Relaxed surfaces of DyLuCu2O4 (P-3m1)

Miller indices refer to the conventional cell with roughly a = 3.5 Å, c = 11.4 Å. A slab's termination, or an adsorbate's site, needn't be the most stable one. Unless it was free, the lattice is the bulk crystal's, which may come from another functional.

A (10-10) slab (8 Cu, 4 Dy, 4 Lu and 16 O atoms), relaxed in r2SCAN+rVV10:
32
Lattice="3.4844 0 0 0 11.415 0 0 0 26.4045" pbc="T T F"
O 0 10.307 7.779
O 0 6.708 7.931
Cu 0 8.511 7.902
Dy 1.742 11.173 8.701
Lu 1.742 5.91 8.841
O 0 1.044 9.62
O 0 4.66 9.743
Cu 0 2.848 9.771
O 1.742 10.38 10.738
O 1.742 6.729 10.811
Cu 1.742 8.557 10.769
Dy 0 0.114 11.686
Lu 0 5.611 11.733
O 1.742 4.674 12.742
O 1.742 1.057 12.757
Cu 1.742 2.862 12.763
Cu 0 8.553 13.641
O 0 10.358 13.647
O 0 6.741 13.662
Lu 1.742 5.804 14.671
Dy 1.742 11.301 14.719
Cu 0 2.858 15.636
O 0 4.686 15.594
O 0 1.035 15.667
Cu 1.742 8.567 16.634
O 1.742 6.755 16.661
O 1.742 10.371 16.784
Lu 0 5.505 17.564
Dy 0 0.242 17.704
Cu 1.742 2.904 18.502
O 1.742 4.707 18.474
O 1.742 1.108 18.625

A (10-10) slab (12 Cu, 6 Dy, 6 Lu and 24 O atoms), relaxed in r2SCAN+rVV10 with the first 16 atoms held:
48
Lattice="3.4844 0 0 0 11.415 0 0 0 32.4397" pbc="T T F"
O 0 6.717 13.705
Cu 0 8.541 13.705
O 0 10.363 13.705
Dy 1.742 0 14.711
Lu 1.742 5.708 14.711
O 0 1.052 15.717
Cu 0 2.874 15.717
O 0 4.698 15.717
O 1.742 6.717 16.723
Cu 1.742 8.541 16.723
O 1.742 10.363 16.723
Dy 0 0 17.729
Lu 0 5.708 17.729
O 1.742 1.052 18.735
Cu 1.742 2.874 18.735
O 1.742 4.698 18.735
O 0 10.25 7.789
Cu 0 8.452 7.923
O 0 6.648 7.959
Dy 1.742 11.135 8.695
Lu 1.742 5.845 8.867
O 0 0.993 9.627
Cu 0 2.797 9.802
O 0 4.61 9.791
O 1.742 10.323 10.724
O 1.742 6.685 10.827
Cu 1.742 8.507 10.76
Dy 0 0.025 11.682
Lu 0 5.605 11.769
O 1.742 1.033 12.695
Cu 1.742 2.836 12.724
O 1.742 4.644 12.769
O 0 6.771 19.671
Cu 0 8.579 19.716
O 0 10.382 19.744
Lu 1.742 5.81 20.671
Dy 1.742 11.39 20.758
O 0 4.73 21.612
O 0 1.092 21.716
Cu 0 2.908 21.679
O 1.742 6.805 22.648
Cu 1.742 8.618 22.638
O 1.742 10.422 22.813
Lu 0 5.57 23.572
Dy 0 0.28 23.745
Cu 1.742 2.963 24.517
O 1.742 4.767 24.481
O 1.742 1.165 24.65
